Relaxed structures: I4/mmm Ca4Sb2O(001) on Fd-3m Ge(100)

4 cells of Ca4Sb2O(001) on 5 of Ge(100), with [100] along [01-3]; the film is strained by −4.4% and −4.4% in the plane and +2.4% along its normal. The learned potential PET-MAD placed the film on the substrate, for up to three pairs of terminations. DFT then relaxed up to 6 Å on each side of the interface, with the rest of the substrate held and the rest of the film rigid, and the same atoms of each slab alone.

The interface (48 Ca, 80 Ge, 10 H, 12 O and 24 Sb atoms), relaxed in r2SCAN+rVV10:
174
Lattice="4.0008 8.0016 0 -8.0016 4.0008 0 0 0 60.48" pbc="T T F"
H -2.807 2.016 6.961
H -1.188 2.007 6.966
H -6.807 6.016 6.961
H -5.189 6.008 6.966
H -2.807 6.016 6.961
H -1.188 6.008 6.966
H 1.194 6.016 6.961
H 2.812 6.008 6.966
H -2.807 10.017 6.961
H -1.188 10.009 6.966
Ge -3.996 2.009 7.906
Ge 0.005 2.009 7.906
Ge -3.996 6.01 7.906
Ge 0.005 6.01 7.906
Ge -3.996 10.011 7.906
Ge 0.003 0.008 9.283
Ge -3.997 4.009 9.283
Ge 0.003 4.009 9.283
Ge -3.997 8.01 9.283
Ge 0.003 8.01 9.283
Ge -5.998 4.005 10.692
Ge -1.997 4.005 10.692
Ge 2.004 4.005 10.692
Ge -1.997 8.006 10.692
Ge 2.004 8.006 10.692
Ge -1.999 2.005 12.113
Ge -6 6.005 12.113
Ge -1.999 6.005 12.113
Ge 2.001 6.005 12.113
Ge -2 10.006 12.113
Ge -4.001 2 13.53
Ge 0 2 13.53
Ge -4.001 6.001 13.53
Ge 0 6.001 13.53
Ge -4.001 10.002 13.53
Ge 0 0 14.944
Ge -4.001 4.001 14.944
Ge 0 4.001 14.944
Ge -4.001 8.002 14.944
Ge 0 8.002 14.944
Ge -6.001 4.001 16.359
Ge -2 4.001 16.359
Ge 2 4.001 16.359
Ge -2 8.002 16.359
Ge 2 8.002 16.359
Ge -2 2 17.773
Ge -6.001 6.001 17.773
Ge -2 6.001 17.773
Ge 2 6.001 17.773
Ge -2 10.002 17.773
Ge -4.001 2 19.188
Ge 0 2 19.188
Ge -4.001 6.001 19.188
Ge 0 6.001 19.188
Ge -4.001 10.002 19.188
Ge 0 0 20.602
Ge -4.001 4.001 20.602
Ge 0 4.001 20.602
Ge -4.001 8.002 20.602
Ge 0 8.002 20.602
Ge -6.001 4.001 22.017
Ge -2 4.001 22.017
Ge 2 4.001 22.017
Ge -2 8.002 22.017
Ge 2 8.002 22.017
Ge -2 2 23.431
Ge -6.001 6.001 23.431
Ge -2 6.001 23.431
Ge 2 6.001 23.431
Ge -2 10.002 23.431
Ge 0.013 2.078 24.828
Ge -4.021 5.974 24.841
Ge 0.009 6.078 24.822
Ge -3.986 9.953 24.85
Ge -0.013 10.005 24.897
Ge -7.973 4.028 26.142
Ge 0.033 4.123 26.225
Ge -4.013 4.023 26.315
Ge -4.036 7.935 26.298
Ge 0 7.995 26.349
Ge -1.96 4.045 27.627
Ge 2.113 8.059 27.632
Ge -6.069 4.053 27.694
Ge -2.061 7.915 27.738
Ge 1.969 4.089 27.796
Ge -1.51 2.057 28.933
Ge -6.93 6.12 29.021
Ge 2.957 6.151 28.987
Ge -2.499 9.993 28.973
Ge -1.379 5.88 29.118
Ca -3.294 7.961 30.929
Ca -5.399 3.756 31.009
Ca 0.559 5.936 31.293
Ca -1.514 1.877 31.709
Sb -6.381 6.817 31.721
Sb -2.487 4.962 31.767
Sb -4.482 10.841 31.824
Sb -0.468 8.875 31.972
O -1.451 1.89 34.105
Ca -3.505 2.882 34.227
Ca -0.468 3.909 34.199
Ca -7.43 4.868 34.203
Ca -4.444 5.883 34.166
Ca -1.477 6.902 34.191
Ca 1.511 7.866 34.245
Ca -5.441 8.868 34.175
Ca -2.454 9.861 34.217
O 0.545 5.859 34.282
O -5.468 3.889 34.473
O -3.479 7.877 34.526
Sb -2.464 4.88 36.492
Sb -6.465 6.881 36.492
Sb -0.464 8.881 36.492
Sb -4.464 10.882 36.492
Ca -1.464 1.878 36.967
Ca -5.465 3.879 36.967
Ca 0.536 5.879 36.967
Ca -3.465 7.88 36.967
Ca -2.465 4.879 39.684
Ca -6.466 6.88 39.684
Ca -0.465 8.88 39.684
Ca -4.465 10.88 39.684
Sb -1.465 1.879 40.163
Sb -5.466 3.88 40.163
Sb 0.535 5.88 40.163
Sb -3.465 7.88 40.163
Ca -3.466 2.879 42.489
Ca -0.465 3.88 42.488
Ca -7.466 4.88 42.489
O -2.466 4.881 42.489
Ca -4.465 5.88 42.488
O -6.466 6.881 42.489
Ca -1.465 6.88 42.489
Ca 1.536 7.881 42.488
Ca -5.466 8.881 42.489
O -0.465 8.882 42.489
Ca -2.465 9.881 42.488
O -4.466 10.882 42.489
Sb -1.464 1.88 44.816
Sb -5.465 3.88 44.816
Sb 0.537 5.88 44.816
Sb -3.464 7.881 44.816
Ca -2.464 4.879 45.291
Ca -6.465 6.879 45.291
Ca -0.464 8.88 45.291
Ca -4.465 10.88 45.291
Ca -1.465 1.879 48.008
Ca -5.465 3.879 48.008
Ca 0.536 5.879 48.008
Ca -3.465 7.88 48.008
Sb -2.465 4.88 48.487
Sb -6.466 6.88 48.487
Sb -0.465 8.881 48.487
Sb -4.466 10.881 48.487
Ca -3.466 2.878 50.834
Ca -0.465 3.878 50.833
Ca -7.467 4.878 50.834
Ca -4.466 5.879 50.833
Ca -1.466 6.879 50.834
Ca 1.536 7.879 50.833
Ca -5.466 8.879 50.834
Ca -2.465 9.88 50.833
O -1.466 1.879 50.919
O -5.466 3.879 50.919
O 0.535 5.88 50.919
O -3.466 7.88 50.919
Sb -2.467 4.881 53.184
Sb -6.468 6.881 53.184
Sb -0.467 8.882 53.184
Sb -4.468 10.882 53.184
Ca -1.467 1.88 53.473
Ca -5.467 3.881 53.473
Ca 0.534 5.881 53.473
Ca -3.467 7.882 53.473

The strained slab of I4/mmm Ca4Sb2O(001) alone (48 Ca, 12 O and 24 Sb atoms), relaxed in r2SCAN+rVV10:
84
Lattice="4.0008 8.0016 0 -8.0016 4.0008 0 0 0 35.84" pbc="T T F"
Ca -1.415 1.963 6.94
Ca -5.414 3.964 6.938
Ca 0.586 5.966 6.936
Ca -3.416 7.962 6.937
Sb -2.416 4.964 7.228
Sb -6.417 6.965 7.225
Sb -0.415 8.963 7.227
Sb -4.416 10.965 7.227
O -1.414 1.962 9.492
O -5.415 3.961 9.494
O 0.587 5.963 9.497
O -3.415 7.962 9.493
Ca -3.415 2.961 9.578
Ca -0.412 3.962 9.577
Ca -7.415 4.962 9.576
Ca -4.414 5.961 9.577
Ca -1.413 6.963 9.577
Ca 1.587 7.962 9.579
Ca -5.415 8.961 9.575
Ca -2.416 9.964 9.576
Sb -2.414 4.963 11.923
Sb -6.414 6.963 11.923
Sb -0.413 8.964 11.923
Sb -4.414 10.964 11.923
Ca -1.414 1.961 12.398
Ca -5.415 3.961 12.398
Ca 0.587 5.962 12.398
Ca -3.414 7.962 12.398
Ca -2.415 4.962 15.115
Ca -6.415 6.962 15.115
Ca -0.414 8.963 15.115
Ca -4.415 10.963 15.115
Sb -1.415 1.962 15.594
Sb -5.415 3.962 15.594
Sb 0.586 5.962 15.594
Sb -3.415 7.963 15.594
Ca -3.415 2.962 17.92
Ca -0.414 3.962 17.919
Ca -7.416 4.962 17.92
O -2.415 4.963 17.92
Ca -4.415 5.963 17.919
O -6.416 6.964 17.92
Ca -1.415 6.963 17.92
Ca 1.586 7.963 17.919
Ca -5.416 8.963 17.92
O -0.415 8.964 17.92
Ca -2.415 9.964 17.919
O -4.416 10.965 17.92
Sb -1.413 1.962 20.247
Sb -5.414 3.963 20.247
Sb 0.587 5.963 20.247
Sb -3.414 7.963 20.247
Ca -2.414 4.962 20.722
Ca -6.415 6.962 20.722
Ca -0.414 8.962 20.722
Ca -4.414 10.963 20.722
Ca -1.414 1.961 23.439
Ca -5.415 3.962 23.439
Ca 0.586 5.962 23.439
Ca -3.415 7.962 23.439
Sb -2.415 4.962 23.918
Sb -6.416 6.963 23.918
Sb -0.414 8.963 23.918
Sb -4.415 10.963 23.918
Ca -3.416 2.96 26.265
Ca -0.414 3.961 26.264
Ca -7.417 4.961 26.265
Ca -4.415 5.961 26.264
Ca -1.415 6.961 26.265
Ca 1.586 7.962 26.264
Ca -5.416 8.962 26.265
Ca -2.415 9.962 26.264
O -1.415 1.961 26.35
O -5.416 3.962 26.35
O 0.585 5.962 26.35
O -3.416 7.962 26.35
Sb -2.417 4.964 28.615
Sb -6.418 6.964 28.615
Sb -0.417 8.964 28.615
Sb -4.418 10.965 28.615
Ca -1.416 1.963 28.904
Ca -5.417 3.963 28.904
Ca 0.584 5.964 28.904
Ca -3.417 7.964 28.904
